Relaxed structures from a DFT study of Li on Co's site in Co (P63/mmc)

They can include metastable forms and reference structures, such as a clean host or a free molecule. Learned potentials proposed many of the starting structures, and made any amorphous part.

A periodic cell (Co95Li, net moment 161 μB), relaxed in RPBE:
96
Lattice="10.0649 0 0 -5.0325 8.7165 0 0 0 12.2159" pbc="T T T"
Co 2.531 1.443 1.013
Co 7.541 1.443 1.013
Li 0.004 1.454 1.013
Co 5.036 1.457 1.013
Co -1.251 3.649 1.013
Co 1.258 3.649 1.013
Co 3.783 3.636 1.013
Co 6.289 3.636 1.013
Co -2.515 5.811 1.013
Co 0.004 5.821 1.013
Co 2.522 5.811 1.013
Co 5.036 5.807 1.013
Co -3.755 7.987 1.013
Co -1.247 7.987 1.013
Co 1.254 7.987 1.013
Co 3.763 7.987 1.013
Co 3.781 0.726 3.05
Co 6.291 0.726 3.05
Co 2.514 2.904 3.04
Co 7.558 2.904 3.041
Co -1.254 5.09 3.05
Co 1.262 5.09 3.05
Co 3.779 5.085 3.05
Co -2.509 7.263 3.05
Co 2.516 7.263 3.05
Co 5.036 7.271 3.04
Co 1.262 0.727 3.068
Co 8.81 0.727 3.068
Co 0.003 2.907 3.068
Co 5.036 2.908 3.05
Co 6.293 5.085 3.05
Co 0.004 7.265 3.054
Co 0.004 1.454 5.114
Co 2.52 1.454 5.077
Co 5.036 1.454 5.085
Co 7.552 1.454 5.077
Co -1.255 3.633 5.077
Co 1.262 3.633 5.077
Co 3.777 3.633 5.086
Co 6.295 3.633 5.086
Co -2.512 5.813 5.085
Co 0.004 5.813 5.088
Co 2.519 5.813 5.085
Co 5.036 5.813 5.086
Co -3.771 7.991 5.077
Co -1.254 7.991 5.088
Co 1.261 7.991 5.089
Co 3.778 7.991 5.077
Co 1.265 0.726 7.121
Co 3.778 0.728 7.12
Co 6.294 0.728 7.121
Co 8.807 0.726 7.121
Co 0.004 2.911 7.121
Co 2.519 2.906 7.12
Co 5.036 2.907 7.12
Co 7.553 2.906 7.121
Co -1.255 5.086 7.121
Co 1.262 5.086 7.121
Co 3.779 5.086 7.12
Co 6.294 5.086 7.121
Co -2.513 7.265 7.121
Co 0.004 7.265 7.12
Co 2.52 7.265 7.12
Co 5.036 7.266 7.121
Co 0.004 1.454 9.127
Co 2.52 1.454 9.165
Co 5.036 1.453 9.157
Co 7.552 1.454 9.165
Co -1.255 3.633 9.165
Co 1.262 3.633 9.165
Co 3.777 3.633 9.156
Co 6.295 3.633 9.156
Co -2.512 5.813 9.156
Co 0.004 5.813 9.153
Co 2.519 5.813 9.157
Co 5.036 5.813 9.156
Co -3.771 7.991 9.165
Co -1.254 7.991 9.153
Co 1.261 7.991 9.153
Co 3.778 7.991 9.165
Co 1.262 0.727 11.174
Co 3.781 0.725 11.191
Co 6.291 0.725 11.191
Co 8.81 0.727 11.174
Co 0.003 2.907 11.174
Co 2.514 2.903 11.201
Co 5.036 2.908 11.191
Co 7.558 2.904 11.201
Co -1.254 5.09 11.192
Co 1.262 5.09 11.191
Co 3.779 5.085 11.191
Co 6.293 5.085 11.191
Co -2.509 7.263 11.192
Co 0.004 7.265 11.187
Co 2.516 7.263 11.191
Co 5.036 7.271 11.201

A periodic cell (Co95Li, net moment 155.9 μB), relaxed in RPBE:
96
Lattice="10.0649 0 0 -5.0325 8.7165 0 0 0 12.2159" pbc="T T T"
Co 2.527 1.442 1.018
Co 7.538 1.442 1.018
Li 0 1.453 1.018
Co 5.032 1.455 1.018
Co -1.254 3.647 1.018
Co 1.254 3.647 1.018
Co 3.779 3.634 1.018
Co 6.286 3.634 1.018
Co -2.518 5.81 1.018
Co 0 5.82 1.018
Co 2.518 5.81 1.018
Co 5.032 5.806 1.018
Co -3.759 7.986 1.018
Co -1.251 7.986 1.018
Co 1.251 7.986 1.018
Co 3.759 7.986 1.018
Co 2.51 2.902 3.046
Co 7.555 2.902 3.046
Co 5.032 7.271 3.046
Co 1.26 0.725 3.075
Co 3.778 0.725 3.055
Co 6.287 0.725 3.055
Co 8.805 0.725 3.075
Co 0 2.908 3.075
Co 5.032 2.907 3.056
Co -1.259 5.089 3.055
Co 1.259 5.089 3.055
Co 3.776 5.084 3.056
Co 6.289 5.084 3.056
Co -2.513 7.261 3.055
Co 0 7.264 3.058
Co 2.513 7.261 3.055
Co 0 1.453 5.113
Co 2.517 1.453 5.084
Co 5.032 1.452 5.09
Co 7.548 1.453 5.084
Co -1.258 3.632 5.084
Co 1.258 3.632 5.084
Co 3.773 3.631 5.091
Co 6.292 3.631 5.091
Co -2.516 5.811 5.09
Co 0 5.812 5.093
Co 2.516 5.811 5.09
Co 5.032 5.812 5.091
Co -3.774 7.99 5.084
Co -1.257 7.99 5.093
Co 1.257 7.99 5.093
Co 3.774 7.99 5.084
Co 1.261 0.725 7.126
Co 3.774 0.727 7.126
Co 6.291 0.727 7.126
Co 8.804 0.725 7.126
Co 0 2.909 7.126
Co 2.516 2.905 7.126
Co 5.032 2.906 7.126
Co 7.549 2.905 7.126
Co -1.258 5.085 7.126
Co 1.258 5.085 7.126
Co 3.775 5.084 7.126
Co 6.29 5.084 7.126
Co -2.516 7.264 7.126
Co 0 7.264 7.126
Co 2.516 7.264 7.126
Co 5.032 7.264 7.126
Co 0 1.453 9.139
Co 2.517 1.453 9.168
Co 5.032 1.452 9.162
Co 7.548 1.453 9.168
Co -1.258 3.632 9.168
Co 1.258 3.632 9.168
Co 3.773 3.631 9.161
Co 6.292 3.631 9.161
Co -2.516 5.811 9.162
Co 0 5.812 9.158
Co 2.516 5.811 9.162
Co 5.032 5.812 9.161
Co -3.774 7.99 9.168
Co -1.257 7.99 9.158
Co 1.257 7.99 9.158
Co 3.774 7.99 9.168
Co 1.26 0.725 11.176
Co 3.778 0.725 11.197
Co 6.287 0.725 11.197
Co 8.805 0.725 11.176
Co 0 2.908 11.176
Co 2.51 2.902 11.206
Co 5.032 2.907 11.196
Co 7.555 2.902 11.206
Co -1.259 5.089 11.197
Co 1.259 5.089 11.197
Co 3.776 5.084 11.196
Co 6.289 5.084 11.196
Co -2.513 7.261 11.197
Co 0 7.264 11.193
Co 2.513 7.261 11.197
Co 5.032 7.271 11.206

A periodic cell (Co95Li, net moment 149.3 μB), relaxed in PBEsol:
96
Lattice="9.825 0 0 -4.9125 8.5087 0 0 0 11.9028" pbc="T T T"
Li 0 1.418 0.992
Co 2.464 1.409 0.992
Co 4.912 1.419 0.992
Co 7.361 1.409 0.992
Co 3.688 3.547 0.992
Co 6.137 3.547 0.992
Co -1.224 3.556 0.992
Co 1.224 3.556 0.992
Co -2.457 5.672 0.992
Co 0 5.679 0.992
Co 2.457 5.672 0.992
Co 4.912 5.669 0.992
Co -3.673 7.797 0.992
Co -1.222 7.796 0.992
Co 1.222 7.796 0.992
Co 3.673 7.797 0.992
Co 1.23 0.708 2.996
Co 3.687 0.708 2.976
Co 6.138 0.708 2.976
Co 8.595 0.708 2.996
Co 0 2.838 2.996
Co 2.45 2.833 2.967
Co 4.912 2.837 2.978
Co 7.375 2.833 2.967
Co -1.229 4.966 2.976
Co 1.229 4.966 2.976
Co 3.685 4.963 2.978
Co 6.14 4.963 2.978
Co -2.454 7.088 2.976
Co 0 7.091 2.978
Co 2.454 7.088 2.976
Co 4.912 7.098 2.967
Co 0 1.418 4.971
Co 2.457 1.417 4.957
Co 4.912 1.418 4.96
Co 7.368 1.417 4.957
Co -1.228 3.546 4.957
Co 1.228 3.546 4.957
Co 3.683 3.545 4.959
Co 6.142 3.545 4.959
Co -2.456 5.673 4.96
Co 0 5.673 4.961
Co 2.456 5.673 4.96
Co 4.912 5.674 4.959
Co -3.683 7.8 4.957
Co -1.227 7.799 4.961
Co 1.227 7.799 4.961
Co 3.683 7.8 4.957
Co 1.23 0.708 6.943
Co 3.684 0.709 6.943
Co 6.141 0.709 6.943
Co 8.595 0.708 6.943
Co 0 2.838 6.943
Co 2.456 2.836 6.943
Co 4.912 2.837 6.943
Co 7.369 2.836 6.943
Co -1.228 4.963 6.943
Co 1.228 4.963 6.943
Co 3.685 4.963 6.943
Co 6.14 4.963 6.943
Co -2.456 7.091 6.943
Co 0 7.091 6.943
Co 2.456 7.091 6.943
Co 4.912 7.091 6.943
Co 0 1.418 8.916
Co 2.457 1.417 8.93
Co 4.912 1.418 8.927
Co 7.368 1.417 8.93
Co -1.228 3.546 8.93
Co 1.228 3.546 8.93
Co 3.683 3.545 8.927
Co 6.142 3.545 8.927
Co -2.456 5.673 8.927
Co 0 5.673 8.925
Co 2.456 5.673 8.927
Co 4.912 5.674 8.927
Co -3.683 7.8 8.93
Co -1.227 7.799 8.925
Co 1.227 7.799 8.925
Co 3.683 7.8 8.93
Co 1.23 0.708 10.89
Co 3.687 0.708 10.911
Co 6.138 0.708 10.911
Co 8.595 0.708 10.89
Co 0 2.838 10.89
Co 2.45 2.833 10.919
Co 4.912 2.837 10.909
Co 7.375 2.833 10.919
Co -1.229 4.966 10.911
Co 1.229 4.966 10.911
Co 3.685 4.963 10.909
Co 6.14 4.963 10.909
Co -2.454 7.088 10.911
Co 0 7.091 10.908
Co 2.454 7.088 10.911
Co 4.912 7.098 10.919
